Relaxed structures from a DFT study of O at the Σ13 (31-40)[0001] symmetric tilt grain boundary in hcp Ru

They can include metastable forms and reference structures, such as a clean host or a free molecule. Learned potentials proposed many of the starting structures, and made any amorphous part.

A periodic cell (1 O and 144 Ru atoms), relaxed in r2SCAN with the first 24 atoms held:
145
Lattice="8.5247 0 0 4.2623 9.7498 0 0 0 23.9904" pbc="T T T"
Ru 3.197 2.252 0.565
Ru 7.459 2.252 0.565
Ru 5.328 8.077 0.669
Ru 9.591 8.077 0.669
Ru 7.459 9.561 0.87
Ru 11.722 9.561 0.87
Ru 5.328 5.434 0.982
Ru 9.591 5.434 0.982
Ru 3.197 6.902 1.822
Ru 7.459 6.902 1.822
Ru 5.328 2.799 1.96
Ru 9.591 2.799 1.96
Ru 5.328 7.674 22.031
Ru 9.591 7.674 22.031
Ru 3.197 2.027 22.169
Ru 7.459 2.027 22.169
Ru 1.066 0.559 23.008
Ru 5.328 0.559 23.008
Ru 3.197 4.686 23.12
Ru 7.459 4.686 23.12
Ru 5.328 3.202 23.321
Ru 9.591 3.202 23.321
Ru 3.197 7.127 23.426
Ru 7.459 7.127 23.426
Ru 3.197 4.306 2.208
Ru 7.459 4.306 2.212
Ru 1.066 0.171 2.478
Ru 5.327 0.171 2.475
Ru 3.197 1.602 3.022
Ru 7.459 1.602 3.025
Ru 5.328 7.247 3.223
Ru 9.59 7.246 3.227
Ru 7.459 8.761 3.571
Ru 11.719 8.765 3.572
Ru 5.327 4.648 3.742
Ru 9.592 4.649 3.74
Ru 3.195 6.104 4.312
Ru 7.459 6.1 4.322
Ru 1.066 1.996 4.515
Ru 5.328 1.999 4.515
Ru 7.459 3.502 4.841
Ru 3.197 3.505 4.85
Ru 5.326 9.136 5.064
Ru 9.588 9.135 5.063
Ru 3.196 0.853 5.596
Ru 7.457 0.87 5.605
Ru 5.329 6.491 5.805
Ru 9.588 6.486 5.812
Ru 7.455 7.996 6.172
Ru 11.713 7.998 6.166
Ru 5.342 3.884 6.344
Ru 9.574 3.881 6.354
Ru 3.197 5.359 6.88
Ru 7.468 5.36 6.899
Ru 1.06 1.228 7.088
Ru 5.327 1.213 7.094
Ru 3.205 2.729 7.405
Ru 7.461 2.748 7.459
Ru 5.324 8.364 7.672
Ru 9.585 8.367 7.677
Ru 3.182 0.075 8.216
Ru 7.46 0.087 8.206
Ru 9.64 5.731 8.386
Ru 5.241 5.788 8.359
Ru 7.476 7.21 8.766
Ru 3.193 7.262 8.772
Ru 5.23 3.056 8.905
Ru 9.673 3.063 8.88
Ru 3.146 4.587 9.621
Ru 5.322 0.443 9.698
Ru 1.067 0.446 9.758
Ru 7.88 4.573 9.799
O 5.933 4.668 9.827
Ru 3.165 1.939 10.026
Ru 7.464 1.931 9.97
Ru 5.35 7.641 10.173
Ru 9.605 7.597 10.176
Ru 7.465 9.142 11.037
Ru 11.694 9.143 11.021
Ru 9.517 2.623 11.332
Ru 5.3 2.45 11.352
Ru 3.244 6.549 11.388
Ru 7.518 6.55 11.43
Ru 9.711 5.122 11.523
Ru 5.297 4.88 11.722
Ru 5.354 7.625 12.569
Ru 9.627 7.633 12.582
Ru 3.166 1.782 12.659
Ru 7.458 1.776 12.659
Ru 1.054 0.316 12.843
Ru 5.317 0.323 12.893
Ru 7.513 4.45 13.148
Ru 3.179 4.465 13.19
Ru 5.347 3.011 13.755
Ru 9.6 2.957 13.785
Ru 3.213 7.082 13.996
Ru 7.468 7.082 13.998
Ru 5.341 5.58 14.291
Ru 9.599 5.587 14.295
Ru 7.462 9.67 14.488
Ru 11.726 9.668 14.492
Ru 5.334 8.21 15.08
Ru 9.595 8.206 15.084
Ru 3.205 2.562 15.219
Ru 7.462 2.557 15.222
Ru 1.069 1.068 15.574
Ru 5.33 1.06 15.571
Ru 3.208 5.171 15.788
Ru 7.466 5.168 15.786
Ru 5.335 3.676 16.324
Ru 9.596 3.674 16.32
Ru 7.463 7.78 16.562
Ru 11.729 7.781 16.559
Ru 5.333 6.289 16.915
Ru 9.596 6.282 16.901
Ru 3.2 0.64 17.077
Ru 7.462 0.643 17.076
Ru 5.333 8.899 17.638
Ru 9.596 8.902 17.635
Ru 3.202 3.255 17.819
Ru 7.464 3.255 17.819
Ru 1.07 1.754 18.176
Ru 5.331 1.756 18.177
Ru 3.199 5.864 18.401
Ru 7.465 5.863 18.398
Ru 5.333 4.37 18.925
Ru 9.595 4.37 18.927
Ru 7.464 8.485 19.149
Ru 11.724 8.485 19.149
Ru 5.332 6.985 19.478
Ru 9.594 6.987 19.48
Ru 3.2 1.329 19.668
Ru 7.462 1.329 19.668
Ru 5.33 9.6 20.27
Ru 9.593 9.599 20.27
Ru 3.2 3.949 20.423
Ru 7.462 3.949 20.424
Ru 5.33 2.45 20.758
Ru 9.592 2.45 20.758
Ru 3.2 6.544 20.955
Ru 7.461 6.543 20.955
Ru 5.33 5.087 21.523
Ru 9.592 5.086 21.522
Ru 7.461 9.198 21.791
Ru 11.723 9.198 21.792

A periodic cell (1 O and 143 Ru atoms), relaxed in r2SCAN with the first 24 atoms held:
144
Lattice="8.5247 0 0 4.2623 9.7498 0 0 0 23.9904" pbc="T T T"
Ru 3.197 2.252 0.565
Ru 7.459 2.252 0.565
Ru 5.328 8.077 0.669
Ru 9.591 8.077 0.669
Ru 7.459 9.561 0.87
Ru 11.722 9.561 0.87
Ru 5.328 5.434 0.982
Ru 9.591 5.434 0.982
Ru 3.197 6.902 1.822
Ru 7.459 6.902 1.822
Ru 5.328 2.799 1.96
Ru 9.591 2.799 1.96
Ru 5.328 7.674 22.031
Ru 9.591 7.674 22.031
Ru 3.197 2.027 22.169
Ru 7.459 2.027 22.169
Ru 1.066 0.559 23.008
Ru 5.328 0.559 23.008
Ru 3.197 4.686 23.12
Ru 7.459 4.686 23.12
Ru 5.328 3.202 23.321
Ru 9.591 3.202 23.321
Ru 3.197 7.127 23.426
Ru 7.459 7.127 23.426
Ru 3.195 4.307 2.224
Ru 7.455 4.306 2.223
Ru 1.061 0.182 2.491
Ru 5.324 0.185 2.487
Ru 3.195 1.629 3.045
Ru 7.454 1.631 3.045
Ru 5.323 7.268 3.24
Ru 9.587 7.267 3.24
Ru 7.456 8.78 3.588
Ru 11.713 8.779 3.588
Ru 9.584 4.667 3.748
Ru 5.322 4.662 3.753
Ru 3.19 6.125 4.325
Ru 7.448 6.127 4.324
Ru 1.058 2.027 4.544
Ru 5.319 2.023 4.543
Ru 3.185 3.536 4.876
Ru 7.454 3.536 4.874
Ru 5.321 9.166 5.085
Ru 9.583 9.152 5.107
Ru 3.182 0.885 5.637
Ru 7.448 0.889 5.636
Ru 5.315 6.529 5.833
Ru 9.581 6.528 5.829
Ru 7.441 8.021 6.17
Ru 11.711 8.024 6.186
Ru 5.316 3.93 6.385
Ru 9.584 3.947 6.406
Ru 7.445 5.416 6.933
Ru 3.189 5.42 6.951
Ru 1.057 1.272 7.13
Ru 5.311 1.278 7.136
Ru 3.189 2.78 7.468
Ru 7.443 2.785 7.465
Ru 5.309 8.416 7.691
Ru 9.55 8.43 7.666
Ru 3.186 0.12 8.24
Ru 7.448 0.146 8.183
Ru 9.574 5.744 8.434
Ru 5.308 5.79 8.442
Ru 7.46 7.296 8.827
Ru 11.614 7.328 8.847
Ru 5.318 3.15 8.953
Ru 9.589 3.152 8.952
Ru 3.196 4.582 9.508
Ru 7.454 4.591 9.493
Ru 5.332 0.337 9.85
Ru 1.053 0.456 9.852
Ru 3.191 1.943 10.04
Ru 7.457 1.966 10.032
Ru 5.315 7.712 10.187
O 10.42 8.297 10.409
Ru 9.596 5.049 11.065
Ru 5.385 4.972 11.152
Ru 3.326 6.389 11.328
Ru 7.438 6.481 11.259
Ru 5.335 2.547 11.391
Ru 9.573 2.634 11.415
Ru 7.404 9.082 11.5
Ru 11.8 8.979 11.748
Ru 9.618 7.479 12.29
Ru 5.362 7.46 12.553
Ru 3.216 1.783 12.674
Ru 7.483 1.764 12.675
Ru 1.112 0.307 12.92
Ru 5.331 0.291 12.908
Ru 3.212 4.377 13.027
Ru 7.482 4.385 13.025
Ru 5.346 2.906 13.803
Ru 9.615 2.904 13.824
Ru 3.215 7.015 13.895
Ru 7.507 7.01 13.872
Ru 5.35 5.503 14.229
Ru 9.613 5.522 14.156
Ru 7.478 9.617 14.428
Ru 11.741 9.625 14.428
Ru 9.609 8.138 14.916
Ru 5.351 8.149 15.002
Ru 3.218 2.494 15.24
Ru 7.475 2.496 15.235
Ru 1.083 0.992 15.572
Ru 5.347 0.983 15.561
Ru 3.204 5.11 15.728
Ru 7.489 5.117 15.716
Ru 5.346 3.635 16.309
Ru 9.604 3.632 16.309
Ru 7.486 7.738 16.48
Ru 11.73 7.739 16.484
Ru 5.344 6.235 16.837
Ru 9.606 6.239 16.827
Ru 3.213 0.588 17.071
Ru 7.47 0.591 17.082
Ru 5.341 8.854 17.601
Ru 9.606 8.853 17.585
Ru 3.211 3.222 17.807
Ru 7.472 3.221 17.808
Ru 1.078 1.718 18.171
Ru 5.338 1.714 18.167
Ru 3.207 5.838 18.352
Ru 7.473 5.837 18.351
Ru 5.339 4.345 18.909
Ru 9.601 4.346 18.908
Ru 7.47 8.45 19.109
Ru 11.73 8.45 19.111
Ru 5.338 6.955 19.449
Ru 9.599 6.954 19.442
Ru 3.206 1.3 19.66
Ru 7.467 1.301 19.661
Ru 5.335 9.574 20.241
Ru 9.598 9.573 20.237
Ru 3.204 3.936 20.413
Ru 7.466 3.937 20.413
Ru 1.071 2.431 20.751
Ru 5.333 2.43 20.751
Ru 3.201 6.529 20.939
Ru 7.466 6.53 20.939
Ru 5.333 5.078 21.506
Ru 9.595 5.078 21.506
Ru 7.463 9.191 21.77
Ru 11.725 9.191 21.773

A periodic cell (1 O and 144 Ru atoms), relaxed in r2SCAN with the first 24 atoms held:
145
Lattice="8.5247 0 0 4.2623 9.7498 0 0 0 23.9904" pbc="T T T"
Ru 3.197 2.252 0.565
Ru 7.459 2.252 0.565
Ru 5.328 8.077 0.669
Ru 9.591 8.077 0.669
Ru 7.459 9.561 0.87
Ru 11.722 9.561 0.87
Ru 5.328 5.434 0.982
Ru 9.591 5.434 0.982
Ru 3.197 6.902 1.822
Ru 7.459 6.902 1.822
Ru 5.328 2.799 1.96
Ru 9.591 2.799 1.96
Ru 5.328 7.674 22.031
Ru 9.591 7.674 22.031
Ru 3.197 2.027 22.169
Ru 7.459 2.027 22.169
Ru 1.066 0.559 23.008
Ru 5.328 0.559 23.008
Ru 3.197 4.686 23.12
Ru 7.459 4.686 23.12
Ru 5.328 3.202 23.321
Ru 9.591 3.202 23.321
Ru 3.197 7.127 23.426
Ru 7.459 7.127 23.426
Ru 3.2 4.31 2.21
Ru 7.463 4.311 2.21
Ru 1.071 0.186 2.473
Ru 5.332 0.187 2.471
Ru 3.203 1.624 3.028
Ru 7.465 1.623 3.028
Ru 5.334 7.266 3.225
Ru 9.594 7.271 3.221
Ru 7.467 8.782 3.57
Ru 11.729 8.783 3.565
Ru 5.336 4.667 3.739
Ru 9.597 4.669 3.736
Ru 3.207 6.131 4.304
Ru 7.469 6.128 4.311
Ru 1.075 2.025 4.513
Ru 5.336 2.027 4.516
Ru 3.205 3.531 4.847
Ru 7.471 3.531 4.848
Ru 5.336 9.164 5.062
Ru 9.601 9.162 5.063
Ru 3.209 0.891 5.597
Ru 7.467 0.895 5.602
Ru 5.346 6.529 5.801
Ru 9.603 6.53 5.808
Ru 7.468 8.034 6.161
Ru 11.734 8.034 6.156
Ru 5.344 3.916 6.358
Ru 9.601 3.927 6.363
Ru 3.23 5.403 6.872
Ru 7.471 5.401 6.901
Ru 1.082 1.272 7.101
Ru 5.34 1.282 7.114
Ru 3.218 2.789 7.45
Ru 7.468 2.783 7.439
Ru 9.601 8.434 7.642
Ru 5.349 8.426 7.654
Ru 3.217 0.136 8.21
Ru 7.462 0.139 8.212
Ru 5.364 5.769 8.402
Ru 9.591 5.767 8.353
Ru 3.233 7.309 8.718
Ru 7.466 7.296 8.762
Ru 9.591 3.107 8.901
Ru 5.379 3.175 8.934
Ru 3.258 4.605 9.409
Ru 7.481 4.609 9.559
Ru 1.081 0.461 9.704
Ru 5.34 0.499 9.764
Ru 3.221 2.001 9.997
Ru 7.466 1.989 10.012
Ru 5.334 7.648 10.163
Ru 9.604 7.746 10.167
O 10.254 5.558 10.298
Ru 7.453 9.137 11.026
Ru 11.758 9.171 11.018
Ru 5.358 5.022 11.255
Ru 1.072 2.436 11.358
Ru 5.315 2.586 11.405
Ru 3.188 6.519 11.35
Ru 7.464 6.515 11.355
Ru 9.405 4.723 11.825
Ru 5.36 7.536 12.557
Ru 9.553 7.564 12.571
Ru 3.192 1.697 12.665
Ru 7.443 1.706 12.667
Ru 1.055 0.232 12.902
Ru 5.32 0.239 12.882
Ru 3.221 4.356 13.163
Ru 7.341 4.359 13.19
Ru 5.299 2.848 13.829
Ru 9.565 2.904 13.791
Ru 3.179 7.013 13.95
Ru 7.451 7.003 13.988
Ru 5.293 5.511 14.276
Ru 9.576 5.497 14.305
Ru 7.44 9.594 14.506
Ru 11.711 9.6 14.503
Ru 5.307 8.135 15.06
Ru 9.581 8.14 15.069
Ru 3.173 2.489 15.235
Ru 7.443 2.491 15.241
Ru 1.048 0.98 15.597
Ru 5.313 0.991 15.601
Ru 3.179 5.116 15.778
Ru 7.434 5.111 15.79
Ru 5.31 3.62 16.327
Ru 9.574 3.625 16.325
Ru 11.707 7.725 16.549
Ru 7.447 7.724 16.553
Ru 5.311 6.225 16.891
Ru 9.576 6.231 16.913
Ru 3.182 0.586 17.092
Ru 7.446 0.584 17.095
Ru 9.578 8.85 17.634
Ru 5.317 8.854 17.626
Ru 3.183 3.214 17.822
Ru 7.448 3.213 17.825
Ru 1.054 1.708 18.185
Ru 5.316 1.709 18.185
Ru 3.189 5.824 18.399
Ru 7.444 5.825 18.402
Ru 5.319 4.336 18.927
Ru 9.581 4.338 18.924
Ru 7.45 8.451 19.145
Ru 11.715 8.452 19.143
Ru 5.319 6.951 19.48
Ru 9.582 6.95 19.481
Ru 3.189 1.299 19.677
Ru 7.452 1.298 19.677
Ru 5.322 9.576 20.26
Ru 9.584 9.577 20.262
Ru 3.19 3.932 20.423
Ru 7.454 3.932 20.423
Ru 1.061 2.427 20.763
Ru 5.324 2.427 20.762
Ru 3.191 6.523 20.959
Ru 7.454 6.524 20.959
Ru 5.323 5.076 21.52
Ru 9.586 5.076 21.522
Ru 7.456 9.193 21.786
Ru 11.72 9.193 21.785

A periodic cell (1 O and 144 Ru atoms), relaxed in r2SCAN with the first 24 atoms held:
145
Lattice="8.5247 0 0 4.2623 9.7498 0 0 0 23.9904" pbc="T T T"
Ru 3.197 2.252 0.565
Ru 7.459 2.252 0.565
Ru 5.328 8.077 0.669
Ru 9.591 8.077 0.669
Ru 7.459 9.561 0.87
Ru 11.722 9.561 0.87
Ru 5.328 5.434 0.982
Ru 9.591 5.434 0.982
Ru 3.197 6.902 1.822
Ru 7.459 6.902 1.822
Ru 5.328 2.799 1.96
Ru 9.591 2.799 1.96
Ru 5.328 7.674 22.031
Ru 9.591 7.674 22.031
Ru 3.197 2.027 22.169
Ru 7.459 2.027 22.169
Ru 1.066 0.559 23.008
Ru 5.328 0.559 23.008
Ru 3.197 4.686 23.12
Ru 7.459 4.686 23.12
Ru 5.328 3.202 23.321
Ru 9.591 3.202 23.321
Ru 3.197 7.127 23.426
Ru 7.459 7.127 23.426
Ru 3.195 4.316 2.209
Ru 7.457 4.317 2.21
Ru 1.062 0.201 2.473
Ru 5.325 0.201 2.472
Ru 3.193 1.645 3.036
Ru 7.455 1.647 3.038
Ru 5.325 7.299 3.228
Ru 9.587 7.299 3.228
Ru 7.454 8.806 3.565
Ru 11.717 8.807 3.565
Ru 5.324 4.695 3.736
Ru 9.585 4.696 3.734
Ru 3.191 6.167 4.312
Ru 7.453 6.167 4.312
Ru 1.058 2.07 4.522
Ru 5.322 2.069 4.523
Ru 3.19 3.569 4.85
Ru 7.452 3.57 4.852
Ru 5.322 9.209 5.065
Ru 9.582 9.21 5.064
Ru 3.187 0.949 5.612
Ru 7.45 0.946 5.61
Ru 5.32 6.58 5.801
Ru 9.579 6.581 5.797
Ru 7.45 8.083 6.162
Ru 11.712 8.084 6.158
Ru 5.314 3.969 6.363
Ru 9.585 3.97 6.361
Ru 3.187 5.459 6.877
Ru 7.446 5.454 6.9
Ru 1.054 1.345 7.123
Ru 5.314 1.344 7.12
Ru 3.184 2.849 7.462
Ru 7.446 2.848 7.455
Ru 5.315 8.492 7.657
Ru 9.578 8.49 7.653
Ru 3.184 0.217 8.229
Ru 7.442 0.216 8.23
Ru 5.312 5.856 8.399
Ru 9.579 5.86 8.391
Ru 7.443 7.358 8.734
Ru 11.708 7.362 8.73
Ru 9.58 3.268 8.947
Ru 5.302 3.259 8.955
Ru 3.185 4.736 9.529
Ru 7.436 4.713 9.48
Ru 1.049 0.602 9.745
Ru 5.307 0.601 9.752
Ru 3.182 2.109 10.038
Ru 7.443 2.106 10.011
Ru 5.319 7.764 10.158
Ru 9.57 7.767 10.151
Ru 9.524 5.161 11.024
Ru 7.437 9.22 10.955
Ru 11.702 9.261 10.97
Ru 5.337 5.121 11.071
Ru 3.181 6.633 11.271
Ru 7.447 6.611 11.305
Ru 5.322 2.593 11.419
Ru 9.567 2.614 11.417
Ru 3.062 4.264 12.214
Ru 3.107 1.577 12.638
Ru 7.516 1.636 12.62
Ru 5.322 7.461 12.565
Ru 9.592 7.508 12.564
Ru 1.06 0.132 12.844
Ru 5.332 0.197 12.867
Ru 7.576 4.335 12.903
O 3.742 3.163 13.699
Ru 9.554 2.816 13.827
Ru 5.665 2.867 13.817
Ru 3.208 6.855 13.947
Ru 7.486 6.907 13.959
Ru 5.391 5.393 14.174
Ru 9.626 5.381 14.198
Ru 7.479 9.499 14.496
Ru 11.729 9.496 14.475
Ru 5.337 8.065 15.032
Ru 9.614 8.068 15.039
Ru 7.539 2.39 15.319
Ru 3.112 2.413 15.375
Ru 1.075 0.871 15.602
Ru 5.354 0.913 15.581
Ru 7.485 5.03 15.738
Ru 3.22 5.04 15.834
Ru 5.364 3.569 16.34
Ru 9.59 3.6 16.356
Ru 7.475 7.674 16.53
Ru 11.74 7.669 16.53
Ru 5.356 6.167 16.864
Ru 9.598 6.177 16.865
Ru 3.212 0.504 17.092
Ru 7.475 0.513 17.092
Ru 5.342 8.793 17.631
Ru 9.606 8.804 17.624
Ru 3.208 3.17 17.836
Ru 7.474 3.17 17.838
Ru 1.071 1.655 18.189
Ru 5.335 1.662 18.177
Ru 3.212 5.776 18.368
Ru 7.472 5.775 18.379
Ru 5.341 4.293 18.924
Ru 9.597 4.298 18.935
Ru 7.469 8.409 19.141
Ru 11.73 8.412 19.14
Ru 5.338 6.902 19.467
Ru 9.6 6.909 19.464
Ru 3.206 1.258 19.683
Ru 7.464 1.26 19.68
Ru 5.335 9.547 20.25
Ru 9.597 9.546 20.251
Ru 3.203 3.916 20.436
Ru 7.466 3.914 20.431
Ru 1.071 2.401 20.762
Ru 5.332 2.401 20.762
Ru 3.202 6.505 20.957
Ru 7.465 6.505 20.956
Ru 5.333 5.066 21.517
Ru 9.595 5.067 21.52
Ru 7.463 9.185 21.778
Ru 11.725 9.185 21.776

A periodic cell (1 O and 144 Ru atoms), relaxed in r2SCAN with the first 24 atoms held:
145
Lattice="8.5247 0 0 4.2623 9.7498 0 0 0 23.9904" pbc="T T T"
Ru 3.197 2.252 0.565
Ru 7.459 2.252 0.565
Ru 5.328 8.077 0.669
Ru 9.591 8.077 0.669
Ru 7.459 9.561 0.87
Ru 11.722 9.561 0.87
Ru 5.328 5.434 0.982
Ru 9.591 5.434 0.982
Ru 3.197 6.902 1.822
Ru 7.459 6.902 1.822
Ru 5.328 2.799 1.96
Ru 9.591 2.799 1.96
Ru 5.328 7.674 22.031
Ru 9.591 7.674 22.031
Ru 3.197 2.027 22.169
Ru 7.459 2.027 22.169
Ru 1.066 0.559 23.008
Ru 5.328 0.559 23.008
Ru 3.197 4.686 23.12
Ru 7.459 4.686 23.12
Ru 5.328 3.202 23.321
Ru 9.591 3.202 23.321
Ru 3.197 7.127 23.426
Ru 7.459 7.127 23.426
Ru 3.199 4.312 2.212
Ru 7.461 4.312 2.214
Ru 1.068 0.188 2.473
Ru 5.329 0.187 2.475
Ru 3.2 1.625 3.031
Ru 7.462 1.629 3.031
Ru 5.331 7.276 3.227
Ru 9.592 7.277 3.229
Ru 7.461 8.785 3.575
Ru 11.726 8.788 3.564
Ru 5.332 4.676 3.739
Ru 9.593 4.676 3.738
Ru 3.2 6.139 4.304
Ru 7.463 6.139 4.313
Ru 1.069 2.041 4.517
Ru 5.332 2.041 4.519
Ru 3.2 3.542 4.847
Ru 7.463 3.543 4.853
Ru 5.331 9.182 5.067
Ru 9.597 9.184 5.062
Ru 3.202 0.909 5.598
Ru 7.462 0.913 5.605
Ru 5.339 6.54 5.806
Ru 9.587 6.542 5.806
Ru 7.467 8.05 6.171
Ru 11.724 8.047 6.15
Ru 5.338 3.931 6.366
Ru 9.593 3.929 6.369
Ru 3.205 5.411 6.882
Ru 7.464 5.415 6.922
Ru 1.074 1.277 7.106
Ru 5.33 1.285 7.11
Ru 3.206 2.801 7.446
Ru 7.464 2.798 7.457
Ru 5.342 8.434 7.65
Ru 9.587 8.429 7.659
Ru 7.465 0.141 8.211
Ru 3.207 0.153 8.23
Ru 5.341 5.802 8.399
Ru 9.588 5.794 8.406
Ru 3.205 7.289 8.7
Ru 7.461 7.313 8.81
Ru 5.334 3.207 8.943
Ru 9.592 3.202 8.932
Ru 3.222 4.648 9.423
Ru 7.46 4.628 9.523
Ru 1.076 0.518 9.697
Ru 5.316 0.543 9.734
Ru 7.456 2.011 9.995
Ru 3.206 2.054 10.014
Ru 5.256 7.744 10.148
Ru 9.711 7.789 10.136
Ru 9.802 4.773 11.021
Ru 11.756 9.22 11.02
Ru 7.427 9.253 11
Ru 5.187 4.926 11.106
Ru 3.223 6.545 11.323
Ru 5.396 2.535 11.412
Ru 9.527 2.452 11.396
Ru 7.051 6.5 11.359
O 8.975 6.48 11.384
Ru 5.196 7.58 12.591
Ru 3.183 1.723 12.664
Ru 7.456 1.657 12.708
Ru 9.8 7.646 12.667
Ru 1.08 0.221 12.926
Ru 5.29 0.281 12.866
Ru 7.408 4.279 12.994
Ru 3.215 4.373 13.061
Ru 5.305 2.862 13.816
Ru 9.6 2.891 13.793
Ru 7.46 7.005 13.915
Ru 3.214 6.947 14.041
Ru 5.334 5.459 14.246
Ru 9.582 5.452 14.271
Ru 7.462 9.588 14.498
Ru 11.711 9.553 14.503
Ru 5.344 8.13 15.072
Ru 9.564 8.111 15.102
Ru 3.191 2.48 15.242
Ru 7.459 2.474 15.231
Ru 1.063 0.982 15.579
Ru 5.325 0.981 15.59
Ru 7.451 5.09 15.747
Ru 3.2 5.069 15.781
Ru 5.33 3.605 16.325
Ru 9.583 3.61 16.327
Ru 7.455 7.712 16.55
Ru 11.724 7.71 16.564
Ru 5.331 6.207 16.871
Ru 9.583 6.211 16.869
Ru 3.192 0.576 17.085
Ru 7.458 0.573 17.081
Ru 5.325 8.84 17.636
Ru 9.592 8.84 17.644
Ru 3.195 3.199 17.828
Ru 7.458 3.204 17.821
Ru 1.062 1.699 18.183
Ru 5.328 1.696 18.182
Ru 3.196 5.809 18.386
Ru 7.458 5.81 18.378
Ru 5.329 4.325 18.925
Ru 9.59 4.323 18.926
Ru 7.458 8.441 19.14
Ru 11.722 8.44 19.152
Ru 5.327 6.938 19.471
Ru 9.59 6.937 19.473
Ru 3.196 1.286 19.676
Ru 7.459 1.288 19.675
Ru 5.328 9.568 20.259
Ru 9.589 9.569 20.261
Ru 3.198 3.925 20.423
Ru 7.458 3.925 20.422
Ru 1.065 2.421 20.759
Ru 5.328 2.42 20.76
Ru 3.196 6.516 20.958
Ru 7.458 6.517 20.955
Ru 5.328 5.072 21.516
Ru 9.59 5.072 21.516
Ru 7.459 9.191 21.784
Ru 11.722 9.192 21.786

A periodic cell (1 O and 144 Ru atoms), relaxed in r2SCAN with the first 24 atoms held:
145
Lattice="8.5247 0 0 4.2623 9.7498 0 0 0 23.9904" pbc="T T T"
Ru 3.197 2.252 0.565
Ru 7.459 2.252 0.565
Ru 5.328 8.077 0.669
Ru 9.591 8.077 0.669
Ru 7.459 9.561 0.87
Ru 11.722 9.561 0.87
Ru 5.328 5.434 0.982
Ru 9.591 5.434 0.982
Ru 3.197 6.902 1.822
Ru 7.459 6.902 1.822
Ru 5.328 2.799 1.96
Ru 9.591 2.799 1.96
Ru 5.328 7.674 22.031
Ru 9.591 7.674 22.031
Ru 3.197 2.027 22.169
Ru 7.459 2.027 22.169
Ru 1.066 0.559 23.008
Ru 5.328 0.559 23.008
Ru 3.197 4.686 23.12
Ru 7.459 4.686 23.12
Ru 5.328 3.202 23.321
Ru 9.591 3.202 23.321
Ru 3.197 7.127 23.426
Ru 7.459 7.127 23.426
Ru 3.197 4.301 2.219
Ru 7.459 4.298 2.219
Ru 1.065 0.169 2.474
Ru 5.329 0.17 2.474
Ru 3.197 1.594 3.023
Ru 7.46 1.597 3.025
Ru 5.33 7.229 3.232
Ru 9.589 7.229 3.235
Ru 7.46 8.755 3.566
Ru 11.723 8.754 3.571
Ru 5.328 4.631 3.747
Ru 9.592 4.633 3.745
Ru 3.196 6.078 4.315
Ru 7.457 6.074 4.314
Ru 1.065 1.977 4.527
Ru 5.329 1.977 4.526
Ru 3.197 3.493 4.861
Ru 7.46 3.487 4.852
Ru 5.331 9.117 5.058
Ru 9.59 9.118 5.059
Ru 3.198 0.837 5.627
Ru 7.459 0.836 5.618
Ru 5.333 6.447 5.816
Ru 9.591 6.453 5.811
Ru 7.466 7.956 6.136
Ru 11.729 7.978 6.142
Ru 5.324 3.854 6.37
Ru 9.582 3.85 6.368
Ru 3.209 5.32 6.898
Ru 7.452 5.31 6.923
Ru 1.063 1.198 7.113
Ru 5.337 1.197 7.117
Ru 3.199 2.681 7.441
Ru 7.456 2.724 7.462
Ru 5.328 8.341 7.641
Ru 9.6 8.34 7.638
Ru 7.463 9.737 8.13
Ru 7.463 0.041 8.162
Ru 5.4 5.639 8.443
Ru 9.538 5.645 8.445
Ru 3.227 7.224 8.725
Ru 7.464 7.191 8.731
Ru 9.573 3.027 8.941
Ru 5.33 3.052 8.943
O 2.93 5.205 8.942
Ru 7.457 4.487 9.654
Ru 1.026 0.258 9.777
Ru 5.383 0.263 9.774
Ru 3.207 1.581 9.998
Ru 7.466 1.824 10.026
Ru 5.336 7.604 10.169
Ru 9.577 7.616 10.174
Ru 3.195 3.989 10.54
Ru 1.125 2.466 11.305
Ru 5.279 2.47 11.305
Ru 3.205 6.498 11.414
Ru 7.465 6.521 11.359
Ru 5.402 5.03 11.535
Ru 9.532 5.023 11.566
Ru 7.462 9.09 11.691
Ru 11.73 9.125 11.659
Ru 5.356 7.582 12.563
Ru 9.574 7.585 12.564
Ru 3.203 1.901 12.686
Ru 7.463 1.907 12.665
Ru 1.069 0.417 12.936
Ru 5.335 0.416 12.936
Ru 3.205 4.548 13.145
Ru 7.46 4.526 13.174
Ru 5.331 3.049 13.747
Ru 9.597 3.052 13.743
Ru 3.202 7.127 13.949
Ru 7.465 7.129 13.976
Ru 5.336 5.632 14.291
Ru 9.594 5.631 14.29
Ru 11.726 9.747 14.44
Ru 7.464 9.733 14.465
Ru 5.326 8.256 15.048
Ru 9.601 8.257 15.05
Ru 3.2 2.602 15.225
Ru 7.464 2.603 15.219
Ru 1.07 1.105 15.569
Ru 5.332 1.106 15.569
Ru 3.201 5.213 15.809
Ru 7.463 5.204 15.789
Ru 5.328 3.71 16.322
Ru 9.599 3.711 16.322
Ru 7.464 7.824 16.534
Ru 11.726 7.821 16.534
Ru 5.333 6.323 16.892
Ru 9.593 6.323 16.893
Ru 3.2 0.681 17.087
Ru 7.462 0.678 17.084
Ru 5.332 8.935 17.625
Ru 9.595 8.935 17.626
Ru 3.2 3.284 17.821
Ru 7.463 3.285 17.817
Ru 1.068 1.788 18.18
Ru 5.332 1.788 18.18
Ru 3.2 5.902 18.39
Ru 7.462 5.899 18.39
Ru 5.331 4.399 18.923
Ru 9.594 4.399 18.923
Ru 7.462 8.508 19.14
Ru 11.724 8.509 19.141
Ru 5.331 7.015 19.473
Ru 9.592 7.015 19.473
Ru 3.199 1.35 19.666
Ru 7.462 1.351 19.665
Ru 5.331 9.615 20.268
Ru 9.592 9.615 20.269
Ru 3.199 3.966 20.428
Ru 7.462 3.965 20.425
Ru 5.33 2.468 20.757
Ru 9.592 2.468 20.757
Ru 3.198 6.557 20.948
Ru 7.461 6.557 20.948
Ru 5.33 5.097 21.522
Ru 9.592 5.096 21.522
Ru 7.461 9.2 21.792
Ru 11.723 9.2 21.79
